Relaxed point defects in SSeBe2 (I-42d)

Each is one defect in a periodic cell, named by the atoms that it adds and removes. Nearby atoms may have rearranged, and its site needn't be the most stable one. Unless it was free, the lattice is the bulk crystal's, which may come from another functional.

Li in place of one Be atom (Be31LiS16Se16, charge +1), relaxed in r2SCAN:
64
Lattice="-10.0327 0 0 0 -10.0327 0 -5.0164 -5.0164 10.0196" pbc="T T T"
Se -2.473 -7.518 0.001
S -10.026 -5.016 0.033
S -5.039 -5.045 0.011
Se -7.273 -7.911 0.358
Be -6.09 -1.22 1.145
Li -9.402 -8.722 1.198
Be -1.2 -1.285 1.193
Be -3.772 -8.781 1.251
Be -1.21 -6.231 1.316
Be -8.805 -3.767 1.25
Be -3.906 -3.751 1.255
Be -6.065 -6.289 1.356
Se -7.338 -9.613 2.107
Se -2.471 -10.042 2.508
Se -7.505 -5.043 2.512
Se -2.544 -4.946 2.515
S -10.023 -2.518 2.472
S -5.052 -2.465 2.497
S -4.852 -7.474 2.563
S -10.176 -7.342 2.687
Be -3.764 -11.365 3.736
Be -6.181 -8.565 3.729
Be -6.268 -3.676 3.735
Be -11.328 -8.638 3.784
Be -8.805 -6.309 3.811
Be -3.688 -6.305 3.819
Be -11.304 -3.663 3.762
Be -9.048 -11.618 3.977
S -2.511 -12.521 5.01
Se -10.027 -10.019 5.007
Se -5.053 -10.039 4.961
S -7.517 -7.519 4.994
Se -10.053 -4.968 5.049
Se -5.003 -4.986 5.026
S -7.536 -2.503 4.996
S -12.553 -7.528 5.074
Be -3.712 -8.79 6.238
Be -6.353 -6.272 6.235
Be -11.392 -11.301 6.274
Be -6.377 -11.272 6.251
Be -8.654 -8.783 6.258
Be -11.369 -6.276 6.285
Be -8.723 -3.763 6.286
Be -3.636 -3.76 6.268
Se -5.018 -12.56 7.516
S -7.525 -10.054 7.518
S -12.552 -10.047 7.535
Se -10.021 -7.56 7.506
Se -5.038 -7.577 7.479
S -12.526 -5.029 7.533
S -7.537 -5.025 7.452
Se -10.056 -12.532 7.557
Be -14.047 -10.991 8.574
Be -6.314 -13.94 8.733
Be -13.821 -6.235 8.708
Be -8.705 -6.243 8.707
Be -11.176 -14.013 8.774
Be -8.775 -11.203 8.79
Be -11.288 -8.866 8.788
Be -6.286 -8.878 8.765
S -5.154 -5.197 9.837
Se -7.551 -7.59 10.016
Se -12.529 -7.504 10.016
S -9.87 -5.075 9.964

Li in place of one Be atom (Be63LiS32Se32, charge -1), relaxed in r2SCAN:
128
Lattice="0 -10.0327 -10.0196 -10.0327 0 -10.0196 10.0327 0 -10.0196" pbc="T T T"
Se -2.499 -10.031 -27.556
Be -1.263 -8.65 -26.292
Se 0.001 -10.031 -25.056
S 2.507 -7.524 -25.047
Be -3.674 -8.773 -23.795
Be 1.344 -8.781 -23.811
Be -1.347 -6.267 -23.798
S 2.507 -10.031 -22.542
Se 0.002 -7.526 -22.543
Be -1.255 -8.868 -21.296
Be 3.767 -8.87 -21.297
Be -6.272 -8.841 -21.289
Be -3.765 -6.179 -21.294
Be 1.254 -6.178 -21.296
Be -1.257 -3.854 -21.297
Se -2.507 -7.527 -20.037
Se 2.508 -7.525 -20.038
S 0.001 -5.018 -20.038
Li -8.922 -8.778 -18.792
Be -3.865 -8.778 -18.788
Be 1.164 -8.779 -18.788
Be 6.194 -8.779 -18.788
Be -6.174 -6.27 -18.818
Be -1.166 -6.269 -18.789
Be 3.857 -6.269 -18.788
Be -3.853 -3.763 -18.794
Be 1.164 -3.751 -18.792
Be -1.167 -1.264 -18.825
Se -2.507 -10.031 -17.536
S -5.017 -7.524 -17.532
S 0 -7.525 -17.532
S 5.017 -7.527 -17.534
Se -7.523 -5.021 -17.532
Se -2.509 -5.016 -17.531
Se 2.507 -5.017 -17.537
Se 7.504 -4.998 -17.53
S -5.014 -2.51 -17.531
S 0.002 -2.505 -17.537
S 5.03 -2.524 -17.531
Se 2.571 -0.057 -17.482
S 9.946 -7.427 -17.429
Be -6.274 -8.716 -16.287
Be -1.257 -8.69 -16.28
Be 3.766 -8.688 -16.28
Be -8.809 -6.35 -16.27
Be -3.764 -6.369 -16.288
Be 1.257 -6.359 -16.281
Be 6.271 -6.358 -16.28
Be -6.276 -3.677 -16.289
Be -1.246 -3.666 -16.291
Be 3.763 -3.669 -16.282
Be -3.752 -1.338 -16.292
Be 1.288 -1.342 -16.29
S -2.507 -7.524 -15.025
S 2.507 -7.527 -15.028
S 7.504 -7.52 -15.007
Se -5.015 -5.018 -15.029
Se -0.001 -5.015 -15.028
Se 5.015 -5.016 -15.028
Se 10.029 -4.996 -15.008
S -7.521 -2.509 -15.025
S -2.505 -2.508 -15.028
S 2.51 -2.522 -15.015
S 7.521 -2.508 -15.03
Se -5.013 -0.003 -15.029
Be -3.674 -8.787 -13.783
Be 1.344 -8.779 -13.766
Be -6.366 -6.277 -13.782
Be -1.334 -6.278 -13.77
Be 3.674 -6.269 -13.775
Be -8.694 -3.764 -13.779
Be -3.668 -3.764 -13.778
Be 1.352 -3.764 -13.779
Be 6.36 -3.763 -13.78
Be 3.672 -1.255 -13.782
Be -6.366 -1.247 -13.772
Be -1.334 -1.246 -13.785
Se -5.012 -7.523 -12.524
Se 0.002 -7.528 -12.515
Se 5.031 -7.524 -12.537
S -7.522 -5.016 -12.525
S -2.504 -5.018 -12.521
S 2.511 -5.003 -12.537
S 7.522 -5.018 -12.523
Se -5.015 -2.507 -12.523
Se 0 -2.511 -12.524
Se 5.014 -2.509 -12.527
Se 10.029 -2.531 -12.546
S -2.507 -0.001 -12.525
S 7.504 -0.007 -12.545
Be -1.262 -8.91 -11.285
Be -3.753 -6.188 -11.263
Be 1.288 -6.183 -11.268
Be -1.244 -3.86 -11.265
Be 3.765 -3.856 -11.276
Be -6.276 -3.848 -11.266
Be -8.811 -1.177 -11.288
Be -3.766 -1.156 -11.268
Be 1.256 -1.167 -11.276
Be 6.269 -1.168 -11.277
Se 2.573 -7.466 -10.069
S 9.945 -0.101 -10.121
Se -2.499 -7.529 -10.017
S -5.014 -5.015 -10.019
S 0.003 -5.021 -10.014
S 5.031 -5.001 -10.021
Se -7.524 -2.505 -10.02
Se -2.51 -2.51 -10.022
Se 2.507 -2.509 -10.016
Se 7.504 -2.529 -10.024
S -5.018 0 -10.018
S 0 -0.001 -10.019
S 5.017 0.001 -10.017
Be -3.853 -3.762 -8.761
Be 1.166 -3.774 -8.764
Be -1.166 -1.258 -8.769
Be 3.858 -1.258 -8.77
Be -1.165 -6.265 -8.731
Be -6.177 -1.255 -8.738
S 0.001 -2.507 -7.514
Se 2.509 -0.001 -7.515
Be -1.258 -3.672 -6.262
Be -3.765 -1.346 -6.264
Be 1.255 -1.348 -6.26
Se -5.003 -0.001 -4.997
Se 0.002 0 -5.01
Be -1.348 -1.258 -3.76
S 2.507 0 -2.502
